Relaxed crystal structures

Ca4CdO5 (C2/m), relaxed in r2SCAN:
{"group": "C2/m", "cell": {"a": 11.818, "b": 4.386, "c": 10.411, "beta": 118.98}, "sites": [["Cd", "2b", 0, 0.5, 0], ["Ca", "4i", 0.2274, 0, 0.5987], ["Ca", "4i", 0.5175, 0, 0.6371], ["O", "4i", -0.059, -0.5, 0.7903], ["O", "4i", 0.3199, 0, 0.4452], ["O", "2c", 0, 0, 0.5]]}

Ca4CdO5 (I4/mmm), relaxed in r2SCAN:
{"group": "I4/mmm", "cell": {"a": 3.381, "c": 23.81}, "sites": [["Cd", "2a", 0, 0, 0], ["Ca", "4e", 0, 0, 0.1997], ["Ca", "4e", 0, 0, 0.4021], ["O", "4e", 0, 0, 0.0995], ["O", "4e", 0, 0, 0.3005], ["O", "2b", 0, 0, 0.5]]}

Ca3MgCdO5 (I4mm), relaxed in r2SCAN:
{"group": "I4mm", "cell": {"a": 3.322, "c": 23.273}, "sites": [["Cd", "2a", 0, 0, 0], ["Mg", "2a", 0, 0, 0.1978], ["Ca", "2a", 0, 0, 0.3979], ["Ca", "2a", 0, 0, 0.6011], ["Ca", "2a", 0, 0, 0.7932], ["O", "2a", 0, 0, 0.1055], ["O", "2a", 0, 0, 0.2906], ["O", "2a", 0, 0, 0.4991], ["O", "2a", 0, 0, 0.6975], ["O", "2a", 0, 0, 0.8969]]}

Ca4CdO5 (C2/m), relaxed in HSEsol:
{"group": "C2/m", "cell": {"a": 10.563, "b": 4.734, "c": 10.571, "beta": 89.94}, "sites": [["Cd", "4i", 0.1006, 0, 0.2009], ["Ca", "4i", 0.8004, 0, 0.0994], ["Ca", "4i", 0.4002, 0, 0.2987], ["Ca", "4i", 0.6988, 0, 0.3983], ["Ca", "2b", 0, 0.5, 0], ["Ca", "2c", 0, 0, 0.5], ["O", "2a", 0, 0, 0], ["O", "4i", 0.3009, 0, 0.0994], ["O", "4i", 0.6001, 0, 0.1996], ["O", "4i", 0.8992, 0, 0.3], ["O", "4i", 0.2006, 0, 0.4009], ["O", "2d", 0.5, 0, 0.5]]}

Ca4CdO5 (C2/m), relaxed in r2SCAN:
{"group": "C2/m", "cell": {"a": 10.664, "b": 4.778, "c": 16.866, "beta": 108.35}, "sites": [["Cd", "2a", 0, 0, 0], ["Cd", "4i", 0.3345, 0, 0.2671], ["Ca", "4i", 0.3334, 0, 0.0667], ["Ca", "4i", 0.6669, 0, 0.133], ["Ca", "4i", 0.0002, 0, 0.1995], ["Ca", "4i", 0.6664, 0, 0.3322], ["Ca", "4i", -0.0017, 0, 0.399], ["Ca", "4i", 0.3326, 0, 0.4656], ["O", "2b", 0, 0.5, 0], ["O", "4i", 0.8323, 0, 0.067], ["O", "4i", 0.167, 0, 0.1333], ["O", "4i", 0.5012, 0, 0.1992], ["O", "4i", 0.8333, 0, 0.2662], ["O", "4i", 0.1652, 0, 0.3333], ["O", "4i", 0.5013, 0, 0.4007], ["O", "4i", 0.8333, 0, 0.4664]]}

Ca3CdO4 (C2/m), relaxed in r2SCAN:
{"group": "C2/m", "cell": {"a": 11.143, "b": 3.382, "c": 5.837, "beta": 99.89}, "sites": [["Cd", "2a", 0, 0, 0], ["Ca", "2d", 0.5, 0, 0.5], ["Ca", "4i", 0.2522, 0, 0.7527], ["O", "4i", 0.1263, 0, 0.3785], ["O", "4i", 0.3738, 0, 0.1261]]}

Ca3CdO4 (P2/c), relaxed in r2SCAN:
{"group": "P2/c", "cell": {"a": 5.823, "b": 6.742, "c": 5.853, "beta": 109.47}, "sites": [["Cd", "2e", 0, 0.1263, 0.25], ["Ca", "2e", 0, 0.6278, 0.25], ["Ca", "2f", 0.5, 0.3733, 0.25], ["Ca", "2f", 0.5, 0.8765, 0.25], ["O", "4g", 0.2525, 0.1252, 0], ["O", "4g", 0.2525, 0.6226, 0.0024]]}
